Relaxed structures from a DFT study of these cases:
- solid Mo(C11H19N2)3(NMe2) (C11H19N2 has SMILES CC(C)(C)c1cc(C(C)(C)C)[n-]n1); molecular crystal, 2 formula units per primitive cell, an ordered model of a disordered crystal
- gaseous Mo(C11H19N2)3(NMe2) (C11H19N2 has SMILES CC(C)(C)c1cc(C(C)(C)C)[n-]n1); 2 formula units per primitive cell, an ordered model of a disordered crystal

They can include metastable forms, forms that only their symmetry keeps from distorting, and reference structures, such as a clean host or a free molecule. Many lattices were held, and may come from another functional.

The crystal (MoC35H63N7, net moment 4 μB), relaxed in rev-vdW-DF2 with the lattice free:
{"group": "P-1", "cell": {"a": 9.805, "b": 10.581, "c": 19.611, "alpha": 91.55, "beta": 103.86, "gamma": 108.73}, "sites": [["C", "2i", 0.0241, 0.8384, 0.2092], ["C", "2i", 0.0251, 0.3598, 0.1218], ["C", "2i", 0.0264, 0.2997, 0.5891], ["C", "2i", 0.0349, 0.1549, 0.0603], ["C", "2i", 0.0939, 0.3721, 0.0071], ["C", "2i", 0.1059, 0.3081, 0.0772], ["C", "2i", 0.1104, 0.7049, 0.862], ["C", "2i", 0.1346, 0.61, 0.8187], ["C", "2i", 0.143, 0.7317, 0.4404], ["C", "2i", 0.1605, 0.2234, 0.312], ["C", "2i", 0.1755, 0.716, 0.5197], ["C", "2i", 0.1902, 0.6368, 0.7024], ["C", "2i", 0.1919, 0.634, 0.4028], ["C", "2i", 0.2055, 0.0377, 0.651], ["C", "2i", 0.2242, 0.5201, 0.4267], ["C", "2i", 0.2251, 0.8772, 0.4296], ["C", "2i", 0.2532, 0.458, 0.3698], ["C", "2i", 0.256, 0.6271, 0.7811], ["C", "2i", 0.2634, 0.9414, 0.1863], ["C", "2i", 0.2709, 0.3445, 0.1181], ["C", "2i", 0.2918, 0.3318, 0.3641], ["C", "2i", 0.3102, 0.5056, 0.7879], ["C", "2i", 0.3213, 0.2804, 0.4366], ["C", "2i", 0.3278, 0.1246, 0.9428], ["C", "2i", 0.3707, 0.1443, 0.7983], ["C", "2i", 0.3728, 0.1174, 0.665], ["C", "2i", 0.3875, 0.7566, 0.8127], ["C", "2i", 0.3944, 0.2313, 0.6173], ["C", "2i", 0.3976, 0.84, 0.0262], ["C", "2i", 0.4322, 0.3621, 0.3367], ["C", "2i", 0.4355, 0.1739, 0.7418], ["C", "2i", 0.4539, 0.0223, 0.6481], ["C", "2i", 0.4802, 0.215, 0.936], ["C", "2i", 0.4817, 0.2169, 0.8593], ["C", "2i", 0.4872, 0.6427, 0.0298], ["H", "2i", 0.0232, 0.657, 0.0243], ["H", "2i", 0.0297, 0.1362, 0.8425], ["H", "2i", 0.0368, 0.105, 0.109], ["H", "2i", 0.0426, 0.9216, 0.2497], ["H", "2i", 0.0533, 0.2542, 0.7792], ["H", "2i", 0.0553, 0.2898, 0.6461], ["H", "2i", 0.0594, 0.1981, 0.3314], ["H", "2i", 0.0632, 0.2294, 0.5617], ["H", "2i", 0.0819, 0.8746, 0.9715], ["H", "2i", 0.0894, 0.4028, 0.5815], ["H", "2i", 0.0908, 0.5484, 0.6791], ["H", "2i", 0.0972, 0.117, 0.0298], ["H", "2i", 0.112, 0.6146, 0.5294], ["H", "2i", 0.1344, 0.2578, 0.2594], ["H", "2i", 0.1389, 0.4824, 0.0169], ["H", "2i", 0.1423, 0.7881, 0.5478], ["H", "2i", 0.1441, 0.1006, 0.6653], ["H", "2i", 0.1566, 0.7266, 0.6964], ["H", "2i", 0.157, 0.3387, 0.975], ["H", "2i", 0.1574, 0, 0.5944], ["H", "2i", 0.1822, 0.8084, 0.8792], ["H", "2i", 0.1858, 0.9469, 0.456], ["H", "2i", 0.1867, 0.9505, 0.6814], ["H", "2i", 0.1883, 0.1312, 0.3066], ["H", "2i", 0.2042, 0.8912, 0.373], ["H", "2i", 0.2116, 0.9578, 0.1321], ["H", "2i", 0.2196, 0.4126, 0.762], ["H", "2i", 0.2212, 0.2544, 0.4569], ["H", "2i", 0.2266, 0.4868, 0.4787], ["H", "2i", 0.2391, 0.1643, 0.9177], ["H", "2i", 0.2581, 0.0785, 0.7955], ["H", "2i", 0.2735, 0.6436, 0.6723], ["H", "2i", 0.2799, 0.0311, 0.222], ["H", "2i", 0.2807, 0.2947, 0.1668], ["H", "2i", 0.287, 0.7732, 0.0288], ["H", "2i", 0.2952, 0.7345, 0.5431], ["H", "2i", 0.2987, 0.0215, 0.9181], ["H", "2i", 0.3244, 0.4537, 0.1327], ["H", "2i", 0.3289, 0.1195, 0.9991], ["H", "2i", 0.3323, 0.3105, 0.0853], ["H", "2i", 0.3404, 0.3025, 0.6296], ["H", "2i", 0.3442, 0.1888, 0.5616], ["H", "2i", 0.3465, 0.9047, 0.4518], ["H", "2i", 0.3505, 0.4919, 0.8437], ["H", "2i", 0.3513, 0.189, 0.4323], ["H", "2i", 0.3534, 0.8463, 0.8073], ["H", "2i", 0.3724, 0.933, 0.1877], ["H", "2i", 0.3809, 0.5741, 0.0358], ["H", "2i", 0.3973, 0.8469, 0.9702], ["H", "2i", 0.402, 0.5185, 0.7626], ["H", "2i", 0.4139, 0.3557, 0.4757], ["H", "2i", 0.4146, 0.4018, 0.2853], ["H", "2i", 0.4151, 0.9845, 0.5913], ["H", "2i", 0.4162, 0.9408, 0.0512], ["H", "2i", 0.4237, 0.397, 0.9458], ["H", "2i", 0.4248, 0.9249, 0.3388], ["H", "2i", 0.4322, 0.9353, 0.6787], ["H", "2i", 0.4366, 0.7541, 0.8692], ["H", "2i", 0.4593, 0.2697, 0.3306], ["H", "2i", 0.4712, 0.5624, 0.6261], ["H", "2i", 0.4756, 0.7685, 0.7851], ["H", "2i", 0.4803, 0.643, 0.9728], ["H", "2i", 0.4868, 0.7124, 0.3762], ["Mo", "2i", 0.1985, 0.6542, 0.2292], ["N", "2i", 0.0211, 0.4936, 0.8112], ["N", "2i", 0.0765, 0.4884, 0.1526], ["N", "2i", 0.1647, 0.821, 0.2066], ["N", "2i", 0.204, 0.6387, 0.3354], ["N", "2i", 0.2404, 0.5315, 0.3155], ["N", "2i", 0.395, 0.712, 0.1594], ["N", "2i", 0.4233, 0.7386, 0.2311]]}

A free molecule (35 C, 63 H, 1 Mo and 7 N atoms, net moment 2 μB), relaxed in rev-vdW-DF2:
106
pbc="F F F"
H -1.194 -4.087 -3.284
H 4.405 0.729 1.707
H -1.449 4.655 0.263
H -1.329 -1.978 3.707
H -2.919 -1.404 3.127
H -1.54 -0.273 3.185
H -3.015 -3.103 1.407
H -1.643 -3.322 0.281
H -1.463 -3.748 2.011
H 2.46 -5.126 -2.561
H 1.346 -4.33 -3.702
H 0.712 -5.454 -2.469
H 1.385 -3.209 0.488
H 2.501 -4.467 -0.109
H 0.748 -4.802 -0.004
H 3.407 -2.902 -1.879
H 2.337 -1.61 -1.262
H 2.293 -2.049 -2.987
H -3.417 -4.015 -4.129
H -5.084 -3.579 -3.687
H -4.022 -4.369 -2.489
H -3.282 -0.271 -3.718
H -2.907 -1.621 -4.82
H -4.609 -1.208 -4.462
H -4.213 -0.767 -1.354
H -4.587 -2.445 -0.901
H -5.561 -1.627 -2.157
H 4.505 -0.184 3.923
H 4.695 -1.713 3.022
H 4.163 -1.735 4.725
H 2.639 -3.142 2.503
H 1.004 -2.53 2.86
H 2.076 -3.045 4.194
H 2.186 0.684 4.508
H 1.874 -0.848 5.373
H 0.743 -0.285 4.113
H 2.407 3.683 0.145
H 1.258 2.886 -0.953
H 2.602 3.861 -1.621
H 4.778 2.828 0.383
H 5.005 3.033 -1.371
H 5.348 1.458 -0.612
H 2.087 0.908 -2.437
H 3.777 0.366 -2.3
H 3.411 1.957 -3.026
H -1.244 0.764 -2.643
H -0.023 2.042 -2.891
H -1.4 1.899 -4.015
H -3.625 1.414 -1.901
H -3.736 2.532 -3.291
H -4.038 3.128 -1.633
H -1.942 4.324 -3.613
H -0.616 4.496 -2.433
H -2.286 4.935 -1.978
H 1.364 4.064 2.222
H 1.328 2.372 2.779
H 1.27 3.708 3.97
H -2.214 4.881 3.013
H -0.694 5.509 2.32
H -0.815 5.212 4.069
H -2.276 2.447 3.956
H -0.907 2.926 5
H -0.77 1.492 3.958
C -1.148 -3.255 -2.588
C 3.404 0.476 1.373
C -1.361 3.578 0.368
C -0.048 -2.878 -1.808
C -2.182 -2.34 -2.28
C 2.503 -0.394 2.011
C 2.756 0.941 0.209
C -1.539 2.62 -0.64
C -1.026 2.866 1.541
N -0.426 -1.786 -1.095
N -1.72 -1.451 -1.384
N 1.398 -0.452 1.233
N 1.548 0.356 0.141
N -1.364 1.406 -0.073
N -1.047 1.552 1.253
N -1.475 -1.671 1.607
C -1.826 -1.31 2.975
C -1.915 -3.028 1.3
C 1.462 -4.671 -2.662
C 1.497 -4.028 -0.236
C 2.404 -2.451 -1.967
C -4.05 -3.637 -3.311
C -3.596 -1.278 -4.031
C -4.544 -1.74 -1.746
C 4.082 -1.189 3.772
C 2.047 -2.544 3.213
C 1.805 -0.343 4.396
C 2.315 3.16 -0.82
C 4.673 2.328 -0.593
C 3.116 1.245 -2.238
C -1.097 1.808 -2.959
C -3.424 2.442 -2.238
C -1.675 4.219 -2.55
C 0.932 3.382 2.972
C -1.116 4.833 3.08
C -1.178 2.51 4.017
C 1.32 -3.505 -1.675
C -3.586 -2.252 -2.835
C 2.612 -1.119 3.334
C 3.219 1.912 -0.853
C -1.924 2.775 -2.092
C -0.61 3.395 2.896
Mo -0.51 -0.427 0.461

A free molecule (35 C, 63 H, 1 Mo and 7 N atoms, net moment 2 μB), relaxed in rev-vdW-DF2:
106
pbc="F F F"
H -1.019 -4.141 -3.199
H 4.465 0.727 1.44
H -1.475 4.693 0.42
H -1.513 -1.918 3.737
H -2.99 -1.075 3.187
H -1.443 -0.183 3.282
H -3.288 -2.783 1.483
H -1.996 -3.097 0.288
H -1.786 -3.6 1.997
H 1.451 -4.529 -3.228
H 0.614 -5.525 -2.006
H 2.376 -5.282 -1.904
H 1.064 -3.122 0.859
H 2.148 -4.486 0.464
H 0.376 -4.697 0.375
H 3.359 -3.083 -1.274
H 2.319 -1.679 -0.907
H 2.442 -2.277 -2.578
H -2.894 -3.788 -4.68
H -4.641 -3.537 -4.456
H -3.706 -4.429 -3.226
H -3.171 -0.153 -3.735
H -2.518 -1.286 -4.944
H -4.285 -1.054 -4.802
H -4.654 -2.813 -1.486
H -5.518 -1.893 -2.751
H -4.383 -1.062 -1.645
H 4.772 -2.017 2.306
H 3.366 -3.061 1.981
H 4.067 -2.996 3.623
H 0.908 -0.985 3.997
H 1.816 -2.402 4.585
H 1.05 -2.437 2.975
H 4.526 0.056 3.771
H 3.782 -0.926 5.056
H 2.929 0.509 4.42
H 4.781 2.806 0.103
H 4.808 3.082 -1.656
H 5.191 1.467 -1.005
H 3.399 0.492 -2.545
H 2.995 2.123 -3.154
H 1.722 1.079 -2.454
H 2.406 3.699 0.212
H 1.13 3 -0.812
H 2.424 3.991 -1.55
H -1.235 1.003 -2.588
H -0.298 2.507 -2.835
H -1.706 2.153 -3.872
H -3.609 1.129 -1.643
H -4.062 2.279 -2.936
H -4.328 2.708 -1.222
H -2.69 4.402 -3.268
H -1.312 4.768 -2.199
H -2.982 4.852 -1.57
H 1.612 2.583 2.671
H 0.511 1.477 3.519
H 1.182 2.889 4.381
H -0.819 5.51 2.589
H 0.815 4.985 2.1
H 0.424 5.211 3.826
H -2.407 3.87 3.727
H -1.181 3.625 5.004
H -1.856 2.223 4.125
C -1.059 -3.276 -2.546
C 3.443 0.472 1.175
C -1.392 3.615 0.518
C -0.082 -2.877 -1.63
C -2.103 -2.329 -2.442
C 2.597 -0.42 1.858
C 2.702 0.969 0.084
C -1.703 2.661 -0.46
C -0.914 2.898 1.64
N -0.541 -1.739 -1.029
N -1.775 -1.403 -1.527
N 1.432 -0.462 1.174
N 1.493 0.384 0.099
N -1.467 1.44 0.08
N -0.985 1.589 1.357
N -1.608 -1.519 1.651
C -1.896 -1.152 3.036
C -2.193 -2.818 1.327
C 1.422 -4.794 -2.16
C 1.201 -3.988 0.195
C 2.406 -2.585 -1.521
C -3.674 -3.582 -3.93
C -3.343 -1.117 -4.232
C -4.562 -1.988 -2.211
C 3.829 -2.399 2.727
C 1.585 -1.798 3.693
C 3.571 -0.342 4.146
C 4.548 2.352 -0.873
C 2.775 1.382 -2.367
C 2.202 3.243 -0.771
C -1.31 2.07 -2.846
C -3.647 2.193 -1.918
C -2.307 4.297 -2.241
C 0.797 2.535 3.411
C 0.028 4.86 2.86
C -1.531 3.27 4.021
C 1.228 -3.548 -1.282
C -3.413 -2.259 -3.198
C 2.883 -1.237 3.097
C 3.063 1.981 -0.977
C -2.236 2.812 -1.862
C -0.405 3.391 2.974
Mo -0.529 -0.363 0.525
